Relaxed surfaces of Sc4PS2 (Cmcm)

Miller indices refer to the conventional cell with roughly a = 3.6 Å, b = 11.9 Å, c = 12.1 Å. A slab's termination, or an adsorbate's site, needn't be the most stable one. Unless it was free, the lattice is the bulk crystal's, which may come from another functional.

A (012) slab (8 P, 16 S and 32 Sc atoms), relaxed in r2SCAN with the first 16 atoms held:
56
Lattice="3.6434 0 0 0 26.6774 0 0 0 26.209" pbc="T T F"
S 1.822 6.768 11.694
S 0 3.675 11.823
P 1.822 0.075 12.531
Sc 0 14.009 12.834
Sc 1.822 10.935 12.982
Sc 0 17.617 12.956
S 1.822 19.421 13.045
Sc 0 7.873 13.104
Sc 0 21.212 13.104
Sc 1.822 4.811 13.227
S 1.822 23.002 13.164
Sc 0 24.807 13.253
Sc 0 1.737 13.375
P 1.822 15.671 13.677
S 0 12.071 14.386
S 1.822 8.978 14.515
Sc 0 3.346 7.508
Sc 1.822 0.479 7.684
P 1.822 4.708 8.609
S 1.822 25.03 8.981
S 0 1.425 9.074
Sc 0 5.645 10.198
Sc 1.822 8.734 10.194
S 0 14.091 10.171
S 0 17.625 10.343
Sc 1.822 2.609 10.357
Sc 1.822 12.331 10.394
P 0 21.319 10.362
Sc 0 26.076 10.476
Sc 1.822 19.493 10.568
Sc 1.822 23.102 10.623
Sc 1.822 15.831 10.894
P 0 10.305 11.134
P 0 5.386 15.269
Sc 1.822 26.493 15.444
Sc 1.822 19.231 15.486
Sc 1.822 22.854 15.667
S 0 1.628 15.835
Sc 0 16.27 15.779
Sc 0 10.093 15.904
S 0 24.715 15.894
Sc 1.822 3.487 15.988
P 0 21.007 15.951
Sc 1.822 12.857 16.056
Sc 1.822 7.102 16.174
S 0 14.213 17.181
S 1.822 17.337 17.36
P 1.822 10.662 17.772
Sc 0 19.049 17.88
Sc 0 5.256 18.084
Sc 0 1.766 18.254
S 1.822 3.453 18.599
Sc 0 8.713 18.566
Sc 1.822 15.086 18.65
S 1.822 6.973 18.846
Sc 0 12.277 18.776

A (012) slab (8 P, 16 S and 32 Sc atoms), relaxed in r2SCAN with the first 26 atoms held:
56
Lattice="3.6434 0 0 0 26.6774 0 0 0 25.538" pbc="T T F"
P 0 5.378 10.85
Sc 1.822 19.312 11.152
Sc 0 16.237 11.3
Sc 1.822 22.92 11.275
Sc 1.822 13.176 11.423
S 0 24.724 11.364
Sc 1.822 26.515 11.423
S 0 1.628 11.482
Sc 0 10.114 11.546
Sc 1.822 3.432 11.571
Sc 1.822 7.04 11.694
P 0 20.974 11.996
S 1.822 17.374 12.704
S 0 14.281 12.834
P 1.822 10.681 13.542
Sc 0 24.615 13.844
Sc 0 1.545 13.967
Sc 1.822 21.54 13.992
S 1.822 3.349 14.056
Sc 0 5.14 14.115
Sc 0 18.479 14.115
S 1.822 6.931 14.174
Sc 1.822 15.417 14.238
Sc 0 8.735 14.263
Sc 0 12.343 14.386
P 1.822 26.277 14.688
S 0 3.8 7.423
Sc 0 14.017 8.516
S 1.822 19.403 8.488
Sc 1.822 10.995 8.629
Sc 0 17.645 8.709
S 1.822 22.951 8.656
P 1.822 26.656 8.706
Sc 1.822 4.78 8.759
Sc 0 1.783 8.928
Sc 0 7.662 8.932
Sc 0 24.825 8.892
Sc 0 21.141 9.199
P 1.822 15.622 9.436
S 0 12.061 10.012
S 1.822 8.975 10.113
S 0 22.679 15.425
S 1.822 19.594 15.526
P 0 16.032 16.102
Sc 1.822 10.514 16.339
Sc 1.822 3.194 16.61
Sc 1.822 6.83 16.646
Sc 1.822 23.993 16.606
Sc 0 0.197 16.779
P 0 4.999 16.832
Sc 1.822 14.009 16.829
S 0 8.704 16.882
Sc 0 20.66 16.909
S 0 12.252 17.05
Sc 1.822 17.637 17.022
S 1.822 1.177 18.115

A (025) slab (10 P, 20 S and 40 Sc atoms), relaxed in r2SCAN with the first 28 atoms held:
70
Lattice="3.6434 0 0 1.8217 32.0934 0 0 0 25.9478" pbc="T T F"
P 1.822 16.567 10.918
Sc 3.643 8.748 11.001
P 1.822 0.93 11.084
Sc 1.822 5.708 11.38
Sc 3.643 2.657 11.785
S 3.643 13.039 11.925
S 3.643 29.339 12.028
Sc 1.822 31.145 11.965
Sc 1.822 27.55 12.119
S 3.643 25.761 12.211
S 1.822 9.968 12.314
Sc 1.822 23.955 12.273
Sc 1.822 20.35 12.454
Sc 3.643 17.299 12.859
Sc 1.822 14.258 13.238
P 3.643 22.077 13.155
P 3.643 6.44 13.321
Sc 3.643 11.218 13.617
Sc 1.822 8.167 14.023
Sc 1.822 4.561 14.203
S 1.822 18.549 14.163
S 3.643 2.756 14.266
Sc 1.822 0.967 14.357
S 1.822 31.271 14.448
Sc 3.643 29.465 14.511
S 3.643 15.478 14.551
Sc 3.643 25.86 14.691
Sc 1.822 22.809 15.097
S 3.643 18.152 7.391
S 3.643 2.12 7.504
S 3.643 14.617 7.478
Sc 1.822 19.854 7.587
S 3.643 30.897 7.772
Sc 1.822 12.907 7.914
Sc 1.822 9.327 8.033
Sc 1.822 16.408 8.077
Sc 3.643 6.397 8.4
Sc 3.643 0.045 8.864
Sc 1.822 2.999 8.91
P 3.643 10.98 8.873
P 1.822 27.39 9.414
Sc 3.643 29.167 9.501
S 1.822 23.751 9.635
S 1.822 7.523 9.71
Sc 3.643 25.603 9.741
S 3.643 4.464 10.044
Sc 3.643 18.374 9.993
S 1.822 20.226 9.986
Sc 3.643 14.778 10.143
Sc 3.643 22.051 10.276
Sc 1.822 11.778 10.657
P 1.822 11.998 15.406
P 1.822 27.585 15.466
Sc 3.643 19.697 15.571
Sc 1.822 16.719 15.948
Sc 3.643 6.521 16.123
Sc 3.643 13.644 16.21
Sc 3.643 10.039 16.316
S 3.643 24.047 16.47
Sc 3.643 2.891 16.731
S 1.822 8.31 16.687
S 1.822 4.769 16.815
S 1.822 21.001 16.766
Sc 1.822 31.414 16.927
P 1.822 1.084 17.11
Sc 3.643 28.189 17.344
Sc 1.822 25.609 17.387
P 3.643 17.76 17.472
Sc 3.643 22.115 18.086
Sc 1.822 19.203 18.47
